Relaxed surfaces of Rb3DySc2O6 (P63/mcm)

Miller indices refer to the conventional cell with roughly a = 5.8 Å, c = 12.8 Å. A slab's termination, or an adsorbate's site, needn't be the most stable one. Unless it was free, the lattice is the bulk crystal's, which may come from another functional.

A (0001) slab (4 Dy, 24 O, 12 Rb and 8 Sc atoms), relaxed in r2SCAN:
48
Lattice="5.762 0 0 0 9.9802 0 0 0 28.7606" pbc="T T F"
Rb 3.734 0 8.215
Rb 0.191 3.155 8.184
Rb 0.191 6.825 8.184
O 4.808 1.716 10.046
O 5.049 4.99 10.04
O 4.808 8.264 10.046
O 2.101 0 10.109
O 1.915 3.221 10.102
O 1.915 6.759 10.102
Dy 2.985 4.99 10.973
Dy 0.087 0 11.116
Sc 2.955 1.681 11.156
Sc 2.955 8.299 11.156
Sc 0.091 3.341 11.278
Sc 0.091 6.639 11.278
O 3.963 3.281 12.236
O 3.963 6.699 12.236
O 3.848 0 12.265
O 1.061 1.736 12.284
O 0.976 4.99 12.278
O 1.061 8.244 12.284
Rb 1.986 0 14.355
Rb 4.89 1.651 14.388
Rb 2.009 3.339 14.372
Rb 4.867 4.99 14.405
Rb 2.009 6.641 14.372
Rb 4.89 8.33 14.388
O 3.857 0 16.482
O 1.082 1.709 16.525
O 3.942 3.254 16.477
O 0.967 4.99 16.495
O 3.942 6.726 16.477
O 1.082 8.271 16.525
Sc 2.972 1.649 17.483
Sc 2.972 8.331 17.483
Sc 0.073 3.309 17.605
Dy 2.968 4.99 17.645
Sc 0.073 6.671 17.605
Dy 0.104 0 17.787
O 2.168 0 18.72
O 4.796 1.769 18.658
O 1.927 3.274 18.715
O 4.982 4.99 18.652
O 1.927 6.706 18.715
O 4.796 8.211 18.658
Rb 0.853 4.99 20.545
Rb 3.072 1.835 20.576
Rb 3.072 8.145 20.576

A (0001) slab (8 Dy, 48 O, 24 Rb and 16 Sc atoms), relaxed in r2SCAN with the first 54 atoms held:
96
Lattice="5.762 0 0 0 9.9802 0 0 0 41.6211" pbc="T T F"
Rb 1.927 0 14.38
Rb 4.798 1.669 14.38
Rb 1.917 3.321 14.38
Rb 4.808 4.99 14.38
Rb 1.917 6.659 14.38
Rb 4.798 8.311 14.38
O 3.755 0 16.503
O 1.003 1.738 16.503
O 3.884 3.252 16.503
O 0.874 4.99 16.503
O 3.884 6.728 16.503
O 1.003 8.242 16.503
Dy 0 0 17.595
Sc 2.881 1.663 17.595
Sc 0 3.327 17.595
Dy 2.881 4.99 17.595
Sc 0 6.653 17.595
Sc 2.881 8.317 17.595
O 2.007 0 18.688
O 4.759 1.738 18.688
O 1.878 3.252 18.688
O 4.888 4.99 18.688
O 1.878 6.728 18.688
O 4.759 8.242 18.688
Rb 3.835 0 20.811
Rb 0.964 1.669 20.811
Rb 3.845 3.321 20.811
Rb 0.954 4.99 20.811
Rb 3.845 6.659 20.811
Rb 0.964 8.311 20.811
O 2.007 0 22.933
O 4.759 1.738 22.933
O 1.878 3.252 22.933
O 4.888 4.99 22.933
O 1.878 6.728 22.933
O 4.759 8.242 22.933
Dy 0 0 24.026
Sc 2.881 1.663 24.026
Sc 0 3.327 24.026
Dy 2.881 4.99 24.026
Sc 0 6.653 24.026
Sc 2.881 8.317 24.026
O 3.755 0 25.118
O 1.003 1.738 25.118
O 3.884 3.252 25.118
O 0.874 4.99 25.118
O 3.884 6.728 25.118
O 1.003 8.242 25.118
Rb 1.927 0 27.241
Rb 4.798 1.669 27.241
Rb 1.917 3.321 27.241
Rb 4.808 4.99 27.241
Rb 1.917 6.659 27.241
Rb 4.798 8.311 27.241
Rb 3.662 0 8.217
Rb 0.115 3.153 8.183
Rb 0.115 6.827 8.183
O 4.733 1.716 10.047
O 4.974 4.99 10.038
O 4.733 8.264 10.047
O 2.028 0 10.112
O 1.84 3.221 10.101
O 1.84 6.759 10.101
Dy 2.909 4.99 10.975
Dy 0.012 0 11.12
Sc 2.879 1.68 11.156
Sc 2.879 8.3 11.156
Sc 0.017 3.34 11.273
Sc 0.017 6.64 11.273
O 3.888 3.283 12.235
O 3.888 6.697 12.235
O 3.774 0 12.267
O 0.985 1.738 12.284
O 0.901 4.99 12.277
O 0.985 8.242 12.284
O 3.782 0 29.344
O 3.866 3.252 29.337
O 3.866 6.729 29.337
O 1.007 1.707 29.386
O 0.893 4.99 29.354
O 1.007 8.273 29.386
Sc 2.898 1.65 30.348
Sc 2.898 8.331 30.348
Sc 5.76 3.31 30.465
Dy 2.893 4.99 30.501
Sc 5.76 6.67 30.465
Dy 0.028 0 30.646
O 4.721 1.769 31.52
O 4.909 4.99 31.509
O 4.721 8.211 31.52
O 2.093 0 31.583
O 1.852 3.274 31.574
O 1.852 6.706 31.574
Rb 2.996 1.837 33.438
Rb 0.781 4.99 33.404
Rb 2.996 8.143 33.438
